Relaxed surfaces of InSe4Ga3 (Pnma)

Miller indices refer to the conventional cell with roughly a = 20.5 Å, b = 3.8 Å, c = 10.3 Å. A slab's termination, or an adsorbate's site, needn't be the most stable one. Unless it was free, the lattice is the bulk crystal's, which may come from another functional.

A (101) slab (24 Ga, 8 In and 32 Se atoms), relaxed in r2SCAN+rVV10:
64
Lattice="3.8361 0 0 0 22.9621 0 0 0 33.78" pbc="T T F"
Se 2.877 8.875 7.806
In 0.959 10.617 7.761
Se 2.877 14.456 8.09
Ga 0.959 13.077 8.587
Se 0.959 17.592 9.185
Se 2.877 20.792 9.799
Se 0.959 1.021 10.338
In 2.877 16.192 10.286
Ga 2.877 8.879 10.379
Se 2.877 4.319 10.501
Se 0.959 7.411 10.743
Ga 0.959 19.562 10.707
Se 0.959 12.614 10.972
Ga 2.877 22.807 11.295
Ga 2.877 11.084 11.423
Ga 0.959 3.275 11.481
Ga 2.877 15.768 12.87
Ga 0.959 19.176 13.101
Ga 0.959 7.483 13.251
Se 2.877 6.022 13.675
Ga 2.877 22.369 13.68
Se 2.877 11.162 13.843
Se 0.959 14.589 13.844
Se 2.877 17.895 14.041
In 0.959 2.742 14.084
Ga 0.959 9.651 14.344
Se 0.959 21.075 14.603
Se 2.877 1.277 15.22
Ga 2.877 5.744 16.136
Se 0.959 4.274 16.402
In 0.959 15.426 16.414
Se 0.959 9.8 16.76
Se 2.877 13.68 17.02
In 2.877 8.054 17.366
Se 2.877 19.207 17.378
Ga 0.959 17.736 17.644
Se 0.959 22.203 18.56
Se 2.877 2.406 19.177
Ga 2.877 13.83 19.436
Se 0.959 5.586 19.739
In 2.877 20.739 19.696
Se 2.877 8.891 19.936
Se 0.959 12.318 19.937
Ga 0.959 1.111 20.1
Se 0.959 17.458 20.105
Ga 2.877 15.998 20.529
Ga 2.877 4.304 20.679
Ga 0.959 7.713 20.91
Ga 2.877 20.206 22.299
Ga 0.959 12.397 22.357
Ga 0.959 0.673 22.485
Se 2.877 10.867 22.808
Se 2.877 16.069 23.037
Ga 2.877 3.918 23.073
Se 0.959 19.161 23.279
Ga 0.959 14.601 23.401
Se 2.877 22.46 23.442
In 0.959 7.289 23.494
Se 0.959 2.688 23.981
Se 2.877 5.888 24.595
Ga 2.877 10.403 25.193
Se 0.959 9.024 25.69
In 2.877 12.864 26.019
Se 0.959 14.606 25.974

A (101) slab (24 Ga, 8 In and 32 Se atoms), relaxed in r2SCAN+rVV10:
64
Lattice="3.8361 0 0 0 22.9621 0 0 0 32.564" pbc="T T F"
Se 2.877 9.346 7.542
Se 2.877 5.938 7.56
In 2.877 20.362 7.703
Ga 0.959 7.672 8.11
Se 0.959 12.676 8.562
Se 2.877 15.893 9.114
In 2.877 11.082 9.517
Ga 2.877 4.769 9.69
Se 2.877 22.393 9.736
Se 0.959 19.117 9.826
Se 0.959 3.196 9.883
Ga 0.959 14.575 10.043
Se 0.959 8.068 10.523
Ga 2.877 17.734 10.679
Ga 0.959 21.446 10.919
Ga 2.877 6.652 11.161
Ga 2.877 11.015 12.155
Ga 0.959 3.126 12.359
Ga 0.959 14.361 12.466
Se 2.877 1.589 12.802
Ga 2.877 17.554 13.097
Se 0.959 9.962 13.287
Se 2.877 13.152 13.42
In 0.959 21.056 13.501
Se 2.877 6.678 13.564
Ga 0.959 5.131 13.763
Se 0.959 16.301 13.994
Se 2.877 19.526 14.5
Ga 2.877 1.205 15.244
Se 0.959 22.663 15.6
In 0.959 10.755 15.823
Se 0.959 5.037 16.181
Se 2.877 9.051 16.383
In 2.877 3.334 16.741
Se 2.877 14.387 16.964
Ga 0.959 12.883 17.32
Se 0.959 17.524 18.064
Se 2.877 20.749 18.57
Ga 2.877 8.957 18.801
Se 0.959 7.411 19
Se 0.959 0.937 19.144
In 2.877 15.995 19.063
Se 2.877 4.126 19.277
Ga 0.959 19.497 19.467
Se 0.959 12.5 19.762
Ga 2.877 22.69 20.098
Ga 2.877 10.962 20.205
Ga 0.959 3.073 20.409
Ga 0.959 7.437 21.403
Ga 2.877 15.604 21.645
Ga 0.959 19.316 21.885
Se 2.877 6.02 22.041
Ga 2.877 22.475 22.521
Se 2.877 10.893 22.681
Se 2.877 17.933 22.738
Se 0.959 14.658 22.828
Ga 0.959 9.319 22.874
In 0.959 3.007 23.047
Se 0.959 21.158 23.45
Se 2.877 1.412 24.002
Ga 2.877 6.416 24.454
In 0.959 16.688 24.861
Se 0.959 4.742 25.022
Se 0.959 8.15 25.004

A (001) slab (24 Ga, 8 In and 32 Se atoms), relaxed in r2SCAN+rVV10:
64
Lattice="3.8361 0 0 0 20.4799 0 0 0 38.3448" pbc="T T F"
Se 2.877 1.657 7.164
In 0.959 3.228 7.915
Se 0.959 19.481 9.137
Ga 2.877 0.467 9.458
Ga 0.959 5.011 9.799
Se 2.877 6.467 9.988
Se 2.877 16.872 11.054
Ga 2.877 1.917 11.417
Ga 0.959 18.318 11.419
Se 0.959 3.493 11.688
Se 0.959 8.731 12.387
In 2.877 6.976 12.728
Se 0.959 14.01 12.653
Ga 2.877 15.338 13.118
Ga 0.959 19.779 13.353
Se 2.877 0.892 13.588
Se 2.877 11.263 14.365
Ga 0.959 9.75 14.64
Ga 2.877 5.412 14.831
Se 0.959 3.932 15.161
In 2.877 16.959 15.224
Se 0.959 18.814 15.552
Se 0.959 13.844 16.31
Ga 0.959 8.312 16.59
Ga 2.877 12.323 16.59
Se 2.877 6.763 16.861
Se 2.877 1.652 17.554
In 0.959 3.453 17.835
Se 2.877 16.65 17.951
Ga 0.959 15.19 18.361
Ga 2.877 10.906 18.559
Se 0.959 9.354 18.799
Se 0.959 19.594 19.546
Ga 2.877 0.666 19.786
Ga 0.959 4.95 19.983
Se 2.877 6.41 20.394
In 0.959 13.693 20.51
Se 2.877 11.892 20.791
Se 2.877 17.003 21.483
Ga 2.877 2.083 21.755
Ga 0.959 18.552 21.755
Se 0.959 3.604 22.035
Se 0.959 8.574 22.793
In 2.877 6.719 23.121
Se 0.959 14.172 23.184
Ga 2.877 15.652 23.514
Ga 0.959 19.99 23.705
Se 2.877 1.023 23.979
Se 2.877 11.132 24.757
Ga 0.959 9.539 24.992
Ga 2.877 5.098 25.227
In 2.877 17.216 25.616
Se 0.959 3.77 25.692
Se 0.959 18.971 25.957
Se 0.959 13.733 26.657
Ga 0.959 8.078 26.926
Ga 2.877 12.157 26.928
Se 2.877 6.633 27.291
Se 2.877 16.707 28.357
Ga 0.959 15.251 28.546
Ga 2.877 10.707 28.887
Se 0.959 9.241 29.207
In 0.959 13.468 30.43
Se 2.877 11.897 31.181

A (201) slab (24 Ga, 8 In and 32 Se atoms), relaxed in r2SCAN+rVV10:
64
Lattice="3.8361 0 0 0 29.1677 0 0 0 28.6808" pbc="T T F"
Se 2.877 2.153 7.125
Se 2.877 10.09 7.798
Se 0.959 28.069 7.968
Ga 0.959 1.414 8.311
Se 2.877 24.863 8.412
Ga 0.959 9.037 8.722
Se 2.877 18.247 8.667
Se 0.959 21.614 8.771
Ga 0.959 6.603 8.891
Ga 2.877 27.242 9.231
Se 2.877 5.129 9.319
In 0.959 14.419 9.501
Ga 0.959 17.042 9.506
Ga 0.959 23.959 9.641
In 2.877 20.601 10.234
Se 2.877 12.822 10.275
In 0.959 1.676 10.95
Se 0.959 9.357 11.229
Ga 2.877 27.557 11.639
Ga 2.877 5.314 11.848
Se 0.959 17.391 11.941
Ga 0.959 24.321 12.039
In 2.877 7.901 12.309
Se 2.877 0.66 12.51
Se 0.959 3.98 12.511
Ga 2.877 13.73 12.601
Ga 2.877 21 12.827
Ga 2.877 16.144 12.885
Se 0.959 26.589 12.905
Se 2.877 23.378 13.317
Se 0.959 12.49 13.527
Se 0.959 20.168 14.106
Se 2.877 9.407 14.575
Se 2.877 17.086 15.153
Se 0.959 6.198 15.363
Se 2.877 2.987 15.776
Ga 0.959 13.431 15.796
Ga 0.959 8.576 15.854
Ga 0.959 15.845 16.08
Se 2.877 25.595 16.17
Se 0.959 28.916 16.171
In 0.959 21.675 16.372
Ga 2.877 5.255 16.642
Se 2.877 12.185 16.74
Ga 0.959 24.262 16.833
Ga 0.959 2.019 17.042
Se 2.877 20.219 17.452
In 2.877 27.9 17.73
In 0.959 8.975 18.447
Se 0.959 16.754 18.406
Ga 2.877 5.617 19.04
Ga 2.877 12.533 19.175
In 2.877 15.157 19.179
Se 0.959 24.446 19.362
Ga 0.959 2.334 19.45
Ga 2.877 22.973 19.79
Se 2.877 7.961 19.909
Se 0.959 11.329 20.014
Ga 2.877 20.538 19.958
Se 0.959 4.712 20.269
Ga 2.877 28.162 20.37
Se 2.877 1.507 20.713
Se 0.959 19.486 20.883
Se 0.959 27.423 21.556
